Relaxed structures from a DFT study of W on Al's site in Al7BN8 (Cm)

They can include metastable forms and reference structures, such as a clean host or a free molecule. Learned potentials proposed many of the starting structures, and made any amorphous part.

A periodic cell (Al41B6N48W, charge -2, net moment 3 μB), relaxed in HSE06:
96
Lattice="9.7657 0 0.0055 4.8829 -9.1373 0.0027 -0.0177 0 -10.5579" pbc="T T T"
Al 4.887 -9.115 -10.547
Al 5.032 -6.09 -10.546
N 12.887 -6.099 -10.532
N 8.008 -3.069 -10.515
Al 4.877 -3.047 -10.548
Al 9.879 -3.041 -10.526
N 5.487 -7.623 -9.638
N 10.29 -7.598 -9.638
Al 12.227 -7.58 -9.634
Al 7.409 -4.655 -9.585
Al 2.499 -4.601 -9.644
N 10.392 -4.574 -9.635
N 5.487 -4.54 -9.642
N 5.512 -1.554 -9.629
Al 7.387 -1.573 -9.634
Al 2.493 -1.469 -9.639
N 10.373 -1.489 -9.636
W 7.613 -7.427 -9.512
Al 4.988 -7.608 -7.861
Al 4.983 -4.577 -7.859
Al 9.766 -4.582 -7.875
Al 4.946 -1.504 -7.856
Al 9.838 -1.541 -7.852
Al 9.787 -7.607 -7.807
N 12.799 -7.474 -7.792
N 3.048 -4.721 -7.795
N 7.926 -1.591 -7.795
N 3.039 -1.464 -7.792
N 7.88 -4.25 -7.713
N 7.931 -7.949 -7.506
Al 7.425 -6.09 -7.154
Al 12.268 -9.114 -6.972
N 5.553 -6.09 -6.999
N 10.609 -6.084 -7.009
B 12.224 -6.087 -7.006
Al 2.492 -3.084 -6.988
N 10.419 -3.066 -6.999
N 5.689 -3.015 -7.004
B 7.344 -2.99 -6.988
N 0.809 -0.033 -6.988
N 5.554 -0.001 -6.984
B 2.459 -0.058 -6.913
N 12.756 -6.096 -5.396
N 7.857 -2.992 -5.387
Al 4.894 -6.091 -5.297
N 8.012 -6.071 -5.331
Al 9.88 -6.086 -5.272
N 3.121 -3.065 -5.254
Al 4.997 -3.032 -5.264
Al 9.752 -3.05 -5.287
N 2.967 -0.079 -5.318
Al 4.864 -0.008 -5.276
N 12.894 -9.129 -5.236
Al 0.122 -0.012 -5.249
N 5.498 -7.591 -4.375
Al 7.385 -7.577 -4.433
N 10.377 -7.634 -4.368
Al 12.258 -7.638 -4.363
Al 2.498 -4.553 -4.368
N 5.486 -4.583 -4.38
Al 7.369 -4.581 -4.449
N 10.387 -4.545 -4.366
Al 2.476 -1.598 -4.332
N 10.359 -1.564 -4.338
N 5.492 -1.497 -4.343
Al 7.373 -1.478 -4.342
Al 4.969 -7.618 -2.594
Al 9.834 -7.594 -2.587
N 7.925 -7.487 -2.601
N 7.916 -4.639 -2.64
Al 9.831 -4.578 -2.594
Al 4.956 -4.545 -2.598
Al 4.947 -1.533 -2.569
Al 9.837 -1.511 -2.56
N 12.814 -7.743 -2.521
N 3.042 -4.441 -2.523
N 3.027 -1.68 -2.514
N 7.922 -1.383 -2.494
N 5.692 -6.074 -1.784
B 7.351 -6.026 -1.826
N 5.548 -9.129 -1.72
Al 7.392 -9.111 -1.717
N 10.611 -9.131 -1.75
N 10.444 -6.087 -1.73
Al 12.278 -6.091 -1.7
Al 7.391 -3.064 -1.688
B 2.463 -3.04 -1.708
N 5.547 -3.042 -1.715
N 10.59 -3.049 -1.728
B 7.35 -0.001 -1.722
N 7.889 -5.929 -0.433
N 12.749 -9.133 -0.118
N 2.989 -3.057 -0.127
N 3.204 -0.092 -0.056
Al 9.731 -6.037 -0.009
Al 5.04 -0.032 0

A periodic cell (Al41B6N48W, charge -3, net moment 2 μB), relaxed in HSE06:
96
Lattice="9.7657 0 0.0055 4.8829 -9.1373 0.0027 -0.0177 0 -10.5579" pbc="T T T"
Al 4.986 -0.033 -10.55
Al 4.904 -9.119 -10.54
Al 5.062 -6.108 -10.519
N 12.898 -6.113 -10.527
N 7.996 -3.092 -10.499
Al 9.865 -3.057 -10.518
Al 4.871 -3.046 -10.545
N 5.504 -7.643 -9.636
N 10.302 -7.613 -9.64
Al 12.228 -7.59 -9.628
Al 2.52 -4.608 -9.64
N 10.423 -4.569 -9.633
N 5.454 -4.532 -9.636
N 5.506 -1.554 -9.626
Al 7.383 -1.585 -9.629
Al 2.478 -1.482 -9.643
N 10.36 -1.506 -9.63
W 7.75 -7.377 -9.485
Al 7.382 -4.731 -9.542
Al 5.019 -7.601 -7.871
Al 9.734 -4.621 -7.891
Al 4.936 -1.498 -7.855
Al 9.78 -7.587 -7.798
N 12.811 -7.477 -7.785
N 3.051 -4.728 -7.783
Al 4.981 -4.578 -7.848
N 7.921 -1.579 -7.789
Al 9.832 -1.553 -7.846
N 3.031 -1.488 -7.796
N 7.867 -4.214 -7.693
N 7.945 -7.981 -7.474
Al 7.404 -6.09 -7.224
N 10.438 -9.135 -6.977
Al 12.269 -9.107 -6.968
N 5.535 -6.086 -6.975
N 10.633 -6.087 -6.995
B 12.233 -6.093 -7.002
Al 2.479 -3.099 -6.989
N 10.406 -3.088 -7.001
N 5.677 -3.004 -6.995
B 7.339 -2.978 -6.983
N 0.804 -0.043 -6.981
B 2.453 -0.065 -6.902
N 12.756 -6.102 -5.374
N 7.849 -2.983 -5.376
Al 4.887 -6.095 -5.285
N 8.005 -6.074 -5.348
Al 9.87 -6.091 -5.276
Al 9.742 -3.059 -5.29
Al 4.988 -3.033 -5.26
N 2.961 -0.096 -5.307
Al 4.856 -0.008 -5.277
N 12.888 -9.131 -5.225
N 3.11 -3.074 -5.25
Al 0.116 -0.016 -5.247
Al 7.364 -4.585 -4.466
N 5.497 -7.597 -4.369
Al 7.386 -7.581 -4.445
N 10.372 -7.638 -4.361
Al 12.252 -7.64 -4.353
Al 2.49 -4.562 -4.361
N 5.48 -4.582 -4.373
N 10.38 -4.551 -4.362
Al 2.466 -1.609 -4.327
N 10.349 -1.573 -4.337
N 5.484 -1.497 -4.337
Al 7.365 -1.481 -4.331
N 7.911 -4.638 -2.657
Al 4.969 -7.622 -2.588
Al 9.827 -7.6 -2.578
N 7.924 -7.503 -2.614
Al 4.956 -4.551 -2.589
Al 9.824 -4.588 -2.588
Al 4.94 -1.536 -2.562
Al 9.828 -1.522 -2.555
N 12.814 -7.752 -2.514
N 3.042 -4.45 -2.521
N 3.022 -1.697 -2.518
N 7.915 -1.392 -2.486
N 5.692 -6.079 -1.779
B 7.357 -6.021 -1.832
Al 7.383 -9.12 -1.721
N 10.453 -6.093 -1.729
Al 12.285 -6.1 -1.691
Al 7.391 -3.081 -1.674
N 10.583 -3.057 -1.725
B 2.461 -3.048 -1.701
N 5.546 -3.045 -1.712
N 0.657 -0.001 -1.729
N 5.724 0 -1.743
B 7.349 -0.012 -1.704
N 7.921 -5.912 -0.472
N 2.99 -3.065 -0.136
N 3.174 -0.129 -0.072
N 7.873 -0.006 -0.118
Al 9.74 -6.027 0.004

A periodic cell (Al41B6N48W, charge +1), relaxed in HSE06:
96
Lattice="9.7657 0 0.0055 4.8829 -9.1373 0.0027 -0.0177 0 -10.5579" pbc="T T T"
Al 4.866 -9.128 -10.548
Al 9.763 -6.063 -10.545
N 12.888 -6.093 -10.526
N 8.027 -3.046 -10.535
Al 9.902 -3.03 -10.535
N 5.521 -7.58 -9.601
W 7.484 -7.573 -9.579
N 10.326 -7.592 -9.632
Al 12.242 -7.576 -9.631
Al 2.488 -4.599 -9.637
N 10.369 -4.58 -9.627
N 5.511 -4.536 -9.632
Al 7.397 -4.52 -9.62
N 5.512 -1.56 -9.627
Al 7.391 -1.565 -9.63
Al 2.496 -1.514 -9.641
N 10.386 -1.471 -9.629
Al 4.963 -4.577 -7.851
Al 4.959 -1.515 -7.851
Al 4.93 -7.598 -7.799
Al 9.865 -7.605 -7.827
N 12.793 -7.49 -7.794
N 3.041 -4.714 -7.795
Al 9.832 -4.555 -7.848
N 7.917 -4.4 -7.774
N 7.922 -1.652 -7.79
Al 9.835 -1.542 -7.844
N 3.032 -1.414 -7.795
N 7.904 -7.842 -7.686
N 10.421 -9.133 -6.99
N 5.56 -6.089 -6.987
Al 7.4 -6.056 -6.977
N 10.592 -6.08 -7.003
B 12.225 -6.077 -6.984
Al 2.502 -3.065 -6.974
N 5.709 -3.042 -7.011
B 7.342 -3.037 -6.988
N 10.43 -3.05 -6.986
B 2.435 -0.077 -6.952
N 0.813 -0.016 -7.003
Al 7.38 -0.01 -6.973
N 12.747 -6.093 -5.406
N 7.863 -3.041 -5.402
N 2.971 -0.033 -5.394
Al 4.883 -6.09 -5.269
N 8.024 -6.095 -5.26
N 3.139 -3.054 -5.253
Al 5.016 -3.046 -5.258
Al 9.763 -3.047 -5.27
Al 4.877 -0.008 -5.274
N 8.017 -0.002 -5.252
Al 9.901 -6.089 -5.244
Al 0.125 -0.012 -5.244
N 5.497 -7.594 -4.36
Al 7.376 -7.593 -4.386
N 10.379 -7.642 -4.358
Al 12.261 -7.649 -4.368
N 5.498 -4.593 -4.361
Al 7.378 -4.597 -4.38
Al 2.498 -4.539 -4.365
Al 2.495 -1.576 -4.357
N 5.501 -1.501 -4.358
Al 7.382 -1.491 -4.362
N 10.384 -4.543 -4.349
N 10.38 -1.554 -4.339
Al 4.961 -7.626 -2.585
Al 9.847 -7.6 -2.583
Al 9.845 -4.579 -2.576
Al 4.957 -4.546 -2.589
Al 4.971 -1.54 -2.585
Al 9.852 -1.508 -2.563
N 12.812 -7.748 -2.516
N 7.92 -7.493 -2.542
N 7.92 -4.698 -2.543
N 3.041 -4.436 -2.513
N 3.049 -1.663 -2.51
N 7.936 -1.383 -2.51
N 10.625 -9.136 -1.762
B 12.241 -9.136 -1.75
N 5.7 -6.087 -1.754
B 7.326 -6.082 -1.804
N 5.562 -9.125 -1.69
N 10.428 -6.092 -1.703
Al 12.272 -6.093 -1.703
B 2.465 -3.053 -1.723
N 5.557 -3.045 -1.713
Al 7.396 -3.046 -1.704
N 10.605 -3.044 -1.728
Al 2.514 -0.01 -1.735
N 7.848 -6.062 -0.259
N 12.75 -9.127 -0.102
N 2.995 -3.049 -0.119
Al 5.006 -6.04 0.002
Al 4.901 -3.043 0.001
N 3.254 -0.02 -0.002
Al 5.139 -0.028 -0.006

A periodic cell (Al41B6N48W, charge -3), relaxed in HSE06:
96
Lattice="9.7657 0 0.0055 4.8829 -9.1373 0.0027 -0.0177 0 -10.5579" pbc="T T T"
Al 4.879 -3.053 -10.551
Al 5.028 -0.027 -10.554
Al 4.898 -9.123 -10.549
Al 5.08 -6.118 -10.525
Al 9.695 -6.052 -10.536
N 12.915 -6.102 -10.533
N 7.997 -3.077 -10.504
Al 9.864 -3.062 -10.524
N 5.498 -7.658 -9.653
N 10.368 -7.628 -9.643
Al 12.255 -7.584 -9.632
Al 2.516 -4.609 -9.645
N 10.42 -4.573 -9.64
N 5.464 -4.536 -9.637
N 5.507 -1.558 -9.635
Al 7.386 -1.576 -9.632
Al 2.473 -1.492 -9.649
N 10.363 -1.51 -9.639
W 7.847 -7.43 -9.51
Al 7.385 -4.706 -9.545
Al 5.032 -7.597 -7.89
Al 4.975 -4.571 -7.855
Al 9.748 -4.614 -7.894
Al 4.936 -1.493 -7.862
Al 9.834 -1.545 -7.852
Al 9.775 -7.585 -7.824
N 12.824 -7.465 -7.783
N 3.049 -4.717 -7.788
N 7.924 -1.574 -7.793
N 3.032 -1.477 -7.811
N 7.875 -4.211 -7.697
N 7.946 -7.933 -7.456
Al 7.406 -6.071 -7.217
N 10.439 -9.131 -6.989
Al 12.269 -9.096 -6.978
N 5.54 -6.078 -6.989
N 10.632 -6.085 -7.002
B 12.233 -6.092 -7.008
Al 2.482 -3.085 -6.995
N 10.409 -3.078 -7.003
N 5.678 -3.001 -7.002
B 7.342 -2.973 -6.987
N 0.802 -0.031 -6.986
B 2.43 -0.013 -6.894
N 12.758 -6.094 -5.378
N 7.85 -2.979 -5.379
Al 9.738 -9.132 -5.289
Al 4.889 -6.09 -5.296
N 8.004 -6.063 -5.341
Al 9.87 -6.087 -5.283
N 3.11 -3.062 -5.254
Al 9.744 -3.054 -5.291
Al 4.988 -3.026 -5.267
N 2.958 -0.077 -5.314
Al 0.113 -0.006 -5.251
N 12.886 -9.124 -5.233
Al 7.363 -4.576 -4.461
N 5.496 -7.59 -4.373
Al 7.385 -7.569 -4.437
N 10.371 -7.631 -4.365
Al 12.251 -7.633 -4.358
Al 2.488 -4.554 -4.368
N 5.479 -4.576 -4.379
N 10.377 -4.548 -4.361
Al 2.468 -1.595 -4.334
N 10.353 -1.564 -4.343
N 5.481 -1.488 -4.347
Al 7.363 -1.473 -4.341
N 7.907 -4.634 -2.651
Al 4.965 -7.619 -2.592
Al 9.825 -7.596 -2.58
N 7.921 -7.505 -2.604
Al 9.821 -4.592 -2.582
Al 4.948 -4.548 -2.596
Al 4.945 -1.533 -2.571
Al 9.827 -1.521 -2.563
N 12.812 -7.749 -2.52
N 3.034 -4.443 -2.524
N 3.025 -1.68 -2.515
N 7.915 -1.39 -2.496
N 5.685 -6.074 -1.787
B 7.328 -5.992 -1.805
N 5.725 0 -1.754
Al 7.378 -9.118 -1.723
N 10.444 -6.097 -1.719
Al 12.278 -6.098 -1.686
Al 7.389 -3.074 -1.677
N 10.585 -3.054 -1.731
B 2.459 -3.046 -1.707
N 5.544 -3.045 -1.72
N 0.658 -0.002 -1.737
B 7.352 -0.009 -1.714
N 7.893 -5.864 -0.447
N 2.994 -3.055 -0.14
N 7.875 -0.009 -0.132
N 3.181 -0.086 -0.049

A periodic cell (Al41B6N48W, charge -2, net moment 1 μB), relaxed in HSE06:
96
Lattice="9.7657 0 0.0055 4.8829 -9.1373 0.0027 -0.0177 0 -10.5579" pbc="T T T"
Al 4.881 -3.054 -10.551
Al 4.893 -9.121 -10.548
Al 5.052 -6.11 -10.522
N 12.895 -6.106 -10.53
N 7.993 -3.101 -10.503
Al 9.863 -3.054 -10.526
Al 2.472 -1.49 -9.66
N 5.508 -7.647 -9.639
N 10.295 -7.613 -9.641
Al 12.233 -7.587 -9.635
Al 2.513 -4.602 -9.644
N 10.41 -4.569 -9.631
N 5.468 -4.54 -9.637
N 5.499 -1.554 -9.632
Al 7.382 -1.588 -9.633
N 10.361 -1.503 -9.639
W 7.742 -7.446 -9.475
Al 7.387 -4.718 -9.542
Al 4.999 -7.585 -7.877
Al 4.973 -4.567 -7.854
Al 9.762 -4.576 -7.877
Al 4.941 -1.494 -7.857
Al 9.835 -1.534 -7.853
Al 9.831 -7.58 -7.8
N 12.802 -7.466 -7.791
N 3.047 -4.71 -7.791
N 7.924 -1.576 -7.793
N 3.029 -1.456 -7.807
N 7.883 -4.212 -7.699
N 7.963 -7.947 -7.554
Al 7.399 -6.033 -7.202
N 10.439 -9.128 -6.98
Al 12.272 -9.104 -6.97
N 5.537 -6.075 -6.983
N 10.625 -6.066 -7.001
B 12.232 -6.075 -7.002
Al 2.487 -3.076 -6.989
N 10.416 -3.058 -6.997
N 5.683 -3.001 -7.001
B 7.345 -2.972 -6.983
N 0.813 -0.017 -6.995
B 2.443 -0.052 -6.928
N 8.005 -6.075 -5.357
N 12.753 -6.09 -5.386
N 7.853 -2.985 -5.375
N 2.965 -0.07 -5.35
Al 4.887 -6.086 -5.288
Al 9.874 -6.08 -5.275
N 3.119 -3.059 -5.255
Al 4.998 -3.03 -5.262
Al 9.746 -3.044 -5.285
Al 0.12 -0.003 -5.253
Al 4.865 -0.001 -5.278
N 12.893 -9.124 -5.232
Al 7.37 -4.587 -4.451
N 5.497 -7.587 -4.372
Al 7.382 -7.574 -4.444
N 10.373 -7.629 -4.367
Al 12.255 -7.632 -4.36
N 5.487 -4.579 -4.372
Al 2.492 -4.547 -4.367
N 10.379 -4.541 -4.364
Al 2.475 -1.589 -4.344
N 10.36 -1.556 -4.343
N 5.487 -1.49 -4.345
Al 7.369 -1.474 -4.337
Al 4.966 -7.62 -2.592
Al 9.831 -7.596 -2.585
N 7.922 -7.505 -2.61
N 7.914 -4.665 -2.629
Al 4.958 -4.552 -2.59
Al 9.83 -4.586 -2.589
Al 4.948 -1.537 -2.572
Al 9.83 -1.518 -2.564
N 12.811 -7.748 -2.518
N 3.041 -4.442 -2.523
N 3.028 -1.681 -2.522
N 7.916 -1.393 -2.491
N 5.696 -6.082 -1.772
B 7.345 -6.042 -1.813
Al 7.375 -9.128 -1.739
N 10.606 -9.135 -1.749
N 10.448 -6.091 -1.725
Al 12.282 -6.095 -1.697
Al 7.391 -3.08 -1.68
N 10.587 -3.053 -1.729
B 2.461 -3.046 -1.713
N 5.548 -3.045 -1.717
N 0.655 0.001 -1.73
B 7.35 -0.01 -1.714
N 7.912 -5.968 -0.418
N 2.994 -3.053 -0.138
N 3.166 -0.072 -0.062
N 7.865 -0.006 -0.121
Al 9.748 -6.032 0.006
Al 5.027 -0.036 -0.005

A periodic cell (Al41B6N48W, net moment 3 μB), relaxed in HSE06:
96
Lattice="9.7657 0 0.0055 4.8829 -9.1373 0.0027 -0.0177 0 -10.5579" pbc="T T T"
Al 5.015 -6.099 -10.538
N 12.882 -6.11 -10.528
N 8.003 -3.058 -10.519
Al 9.876 -3.049 -10.532
N 5.515 -7.65 -9.644
N 10.252 -7.591 -9.627
Al 12.221 -7.587 -9.636
W 7.612 -7.546 -9.559
Al 2.5 -4.609 -9.64
N 5.479 -4.551 -9.635
Al 7.369 -4.574 -9.605
N 10.384 -4.587 -9.625
N 5.496 -1.56 -9.631
Al 7.38 -1.568 -9.631
Al 2.472 -1.532 -9.643
N 10.365 -1.502 -9.634
Al 4.965 -7.604 -7.86
Al 4.959 -4.584 -7.853
Al 4.957 -1.521 -7.852
Al 9.878 -7.626 -7.781
N 12.789 -7.488 -7.8
N 3.038 -4.711 -7.793
Al 9.828 -4.55 -7.85
N 7.92 -4.359 -7.753
N 7.928 -1.637 -7.792
Al 9.843 -1.533 -7.848
N 3.04 -1.416 -7.8
N 7.972 -7.822 -7.584
N 5.538 -6.095 -6.991
Al 7.382 -6.066 -7.027
N 10.603 -6.077 -7.003
B 12.228 -6.08 -6.99
Al 2.504 -3.058 -6.98
N 5.709 -3.044 -7.012
B 7.352 -3.032 -6.99
N 10.433 -3.044 -6.988
N 0.831 -0.004 -7.003
N 5.563 -0.022 -6.977
Al 7.398 -0.007 -6.971
B 2.46 -0.026 -6.931
N 12.749 -6.097 -5.402
N 7.862 -3.027 -5.395
N 2.977 -0.04 -5.367
Al 4.883 -6.095 -5.279
N 8.014 -6.079 -5.275
Al 9.888 -6.086 -5.253
N 3.139 -3.056 -5.257
Al 5.017 -3.046 -5.26
Al 9.759 -3.046 -5.277
Al 0.134 -0.004 -5.25
Al 4.878 -0.014 -5.267
N 8.024 0.001 -5.246
N 5.501 -7.591 -4.36
Al 7.383 -7.579 -4.389
N 10.379 -7.641 -4.365
Al 12.262 -7.647 -4.366
N 5.493 -4.594 -4.363
Al 7.374 -4.59 -4.394
Al 2.502 -4.544 -4.371
N 10.388 -4.542 -4.361
Al 2.489 -1.583 -4.356
Al 7.382 -1.488 -4.355
N 10.374 -1.556 -4.346
N 5.501 -1.504 -4.35
Al 4.966 -7.626 -2.584
Al 9.841 -7.605 -2.588
N 7.923 -4.68 -2.565
Al 4.961 -4.554 -2.585
Al 9.844 -4.578 -2.591
Al 4.958 -1.545 -2.58
Al 9.837 -1.519 -2.571
N 12.811 -7.753 -2.517
N 7.926 -7.494 -2.546
N 3.044 -4.443 -2.521
N 3.038 -1.677 -2.522
N 7.922 -1.389 -2.504
N 5.711 -6.086 -1.751
B 7.348 -6.048 -1.78
N 5.721 -0.001 -1.751
N 10.45 -6.093 -1.736
Al 12.286 -6.098 -1.708
B 2.461 -3.058 -1.723
Al 7.391 -3.054 -1.692
N 10.595 -3.053 -1.729
N 5.551 -3.048 -1.712
N 0.659 -0.005 -1.72
Al 2.491 -0.014 -1.749
B 7.349 -0.005 -1.734
N 7.908 -5.967 -0.291
N 12.734 -9.133 -0.109
N 2.989 -3.065 -0.128
Al 9.792 -6.037 -0.033
Al 4.891 -3.057 0.003
N 3.16 -0.082 -0.036
Al 0.003 -0.003 -0.003
Al 5.053 -0.042 -0.005

A periodic cell (Al41B6N48W, charge +3), relaxed in DD-RSH-CAM:
96
Lattice="9.7657 0 0.0055 4.8829 -9.1373 0.0027 -0.0177 0 -10.5579" pbc="T T T"
Al 5.128 -0.007 -10.552
N 8.049 -9.12 -10.533
Al 9.868 -6.055 -10.515
N 12.931 -6.095 -10.545
N 8.018 -3.037 -10.542
Al 9.896 -3.047 -10.53
N 7.952 -6.043 -10.403
N 5.572 -7.616 -9.623
W 7.469 -7.586 -9.599
N 10.417 -7.59 -9.643
Al 12.303 -7.584 -9.644
Al 2.52 -4.605 -9.633
N 10.41 -4.567 -9.606
N 5.506 -4.537 -9.64
Al 7.372 -4.426 -9.55
Al 7.367 -1.552 -9.639
Al 2.47 -1.54 -9.614
N 5.472 -1.548 -9.625
N 10.374 -1.482 -9.624
N 8.067 -7.435 -7.912
Al 4.955 -4.583 -7.853
Al 9.795 -1.579 -7.854
Al 4.955 -7.628 -7.776
Al 9.986 -7.569 -7.847
N 12.831 -7.523 -7.801
N 3.054 -4.721 -7.788
Al 9.849 -4.543 -7.836
N 7.922 -4.347 -7.754
N 7.899 -1.646 -7.797
Al 4.959 -1.511 -7.837
N 2.998 -1.424 -7.743
N 10.408 -9.122 -7
N 5.561 -6.1 -6.998
N 10.633 -6.059 -6.995
B 12.238 -6.055 -6.961
Al 7.383 -5.948 -6.958
N 5.695 -3.043 -7.014
B 7.337 -3.018 -6.985
N 10.426 -3.048 -6.972
N 0.839 -0.078 -6.98
Al 7.372 -0.016 -6.975
Al 2.487 -3.126 -6.945
B 2.311 -0.421 -6.781
N 12.743 -6.101 -5.4
N 7.853 -3.03 -5.399
N 2.944 -0.092 -5.429
Al 4.867 -6.094 -5.28
N 8.014 -6.099 -5.269
Al 9.894 -6.094 -5.253
Al 4.999 -3.052 -5.26
Al 9.749 -3.055 -5.261
Al 4.873 -0.026 -5.289
N 7.992 -0.012 -5.253
N 3.123 -3.075 -5.235
Al 0.081 -0.036 -5.22
Al 7.343 -7.616 -4.468
N 10.344 -7.654 -4.37
Al 12.232 -7.658 -4.381
N 5.48 -7.611 -4.384
Al 2.478 -4.558 -4.357
N 5.49 -4.6 -4.374
Al 7.363 -4.583 -4.421
N 5.476 -1.508 -4.359
Al 7.354 -1.496 -4.361
N 10.365 -4.556 -4.346
Al 2.474 -1.625 -4.316
N 10.368 -1.566 -4.329
Al 4.92 -7.656 -2.616
Al 9.841 -7.591 -2.596
N 7.879 -7.456 -2.584
N 7.883 -4.754 -2.564
Al 9.839 -4.597 -2.58
Al 4.926 -4.526 -2.615
Al 4.96 -1.541 -2.584
Al 9.823 -1.527 -2.565
N 12.785 -7.757 -2.529
N 3.022 -4.439 -2.508
N 3.036 -1.65 -2.494
N 7.909 -1.401 -2.513
B 7.221 -6.094 -2.177
N 10.585 -9.133 -1.756
N 5.731 -6.099 -1.819
Al 2.48 -0.001 -1.763
B 7.339 -0.006 -1.76
N 5.542 -9.131 -1.708
N 10.415 -6.097 -1.697
Al 12.264 -6.101 -1.707
B 2.444 -3.062 -1.71
N 5.537 -3.053 -1.717
Al 7.365 -3.06 -1.7
N 10.582 -3.056 -1.724
N 2.987 -3.04 -0.108
N 7.866 0 -0.121
Al 5.041 -6.027 -0.04
Al 4.885 -3.037 -0.005
Al 9.741 -0.043 -0.021

A periodic cell (Al41B6N48W, charge +2, net moment 1 μB), relaxed in DD-RSH-CAM:
96
Lattice="9.7657 0 0.0055 4.8829 -9.1373 0.0027 -0.0177 0 -10.5579" pbc="T T T"
Al 5.005 -6.073 -10.551
N 12.901 -6.102 -10.534
Al 9.886 -3.052 -10.535
N 8.013 -3.025 -10.538
W 7.519 -7.613 -9.656
N 10.365 -7.593 -9.677
Al 12.275 -7.591 -9.652
N 5.536 -7.647 -9.623
Al 2.493 -4.62 -9.636
N 5.499 -4.552 -9.633
N 10.374 -4.592 -9.622
Al 7.368 -4.472 -9.625
Al 2.46 -1.556 -9.623
N 5.471 -1.559 -9.619
Al 7.363 -1.555 -9.631
N 10.367 -1.501 -9.622
N 8.1 -7.245 -7.988
Al 9.964 -7.546 -7.865
Al 4.952 -4.581 -7.855
Al 9.79 -1.575 -7.854
Al 4.967 -7.624 -7.809
N 12.816 -7.507 -7.801
N 3.048 -4.716 -7.795
Al 9.829 -4.548 -7.847
N 7.907 -4.328 -7.784
N 7.893 -1.628 -7.79
Al 4.953 -1.507 -7.836
N 2.991 -1.415 -7.739
N 10.393 -9.105 -7.011
Al 12.246 -9.134 -6.972
N 5.545 -6.096 -6.986
N 10.637 -6.053 -6.997
B 12.238 -6.063 -6.966
N 10.419 -3.052 -6.98
N 5.689 -3.037 -7.009
B 7.331 -3.011 -6.998
N 0.842 -0.076 -6.972
Al 7.363 -5.905 -6.949
Al 2.482 -3.13 -6.949
B 2.301 -0.429 -6.764
N 12.748 -6.103 -5.393
N 7.849 -3.041 -5.397
N 2.941 -0.082 -5.423
Al 4.874 -6.096 -5.266
N 8.014 -6.09 -5.258
Al 9.896 -6.092 -5.253
Al 5.008 -3.059 -5.252
Al 9.745 -3.058 -5.265
Al 4.869 -0.019 -5.292
N 7.996 -0.007 -5.255
N 3.128 -3.077 -5.244
Al 0.089 -0.022 -5.211
N 10.352 -7.655 -4.374
Al 12.241 -7.657 -4.368
N 5.49 -7.605 -4.361
Al 7.358 -7.588 -4.398
Al 2.49 -4.559 -4.352
N 5.496 -4.602 -4.355
Al 7.374 -4.596 -4.36
N 10.377 -4.551 -4.354
N 5.48 -1.505 -4.365
Al 7.361 -1.496 -4.365
Al 2.477 -1.629 -4.321
N 10.37 -1.566 -4.335
Al 4.955 -7.633 -2.583
Al 9.84 -7.607 -2.594
Al 4.955 -4.553 -2.582
Al 9.843 -4.585 -2.585
Al 4.964 -1.55 -2.587
Al 9.828 -1.525 -2.565
N 12.804 -7.758 -2.523
N 7.914 -7.499 -2.54
N 7.916 -4.701 -2.529
N 3.039 -4.443 -2.506
N 3.042 -1.675 -2.509
N 7.916 -1.394 -2.518
B 7.329 -6.058 -1.794
Al 2.487 -0.027 -1.773
N 5.717 -0.007 -1.762
B 7.347 -0.007 -1.76
N 5.716 -6.094 -1.744
N 10.444 -6.098 -1.739
Al 12.279 -6.104 -1.709
B 2.451 -3.072 -1.718
N 5.545 -3.05 -1.708
N 10.594 -3.056 -1.725
Al 7.38 -3.045 -1.701
N 0.661 -0.006 -1.707
N 7.907 -6.015 -0.201
N 2.984 -3.063 -0.103
N 7.859 -0.005 -0.117
Al 9.834 -6.055 -0.031
Al 4.884 -3.055 0.002
N 3.173 -0.056 -0.016
Al 5.122 -0.035 -0.008
Al 9.747 -0.033 -0.003
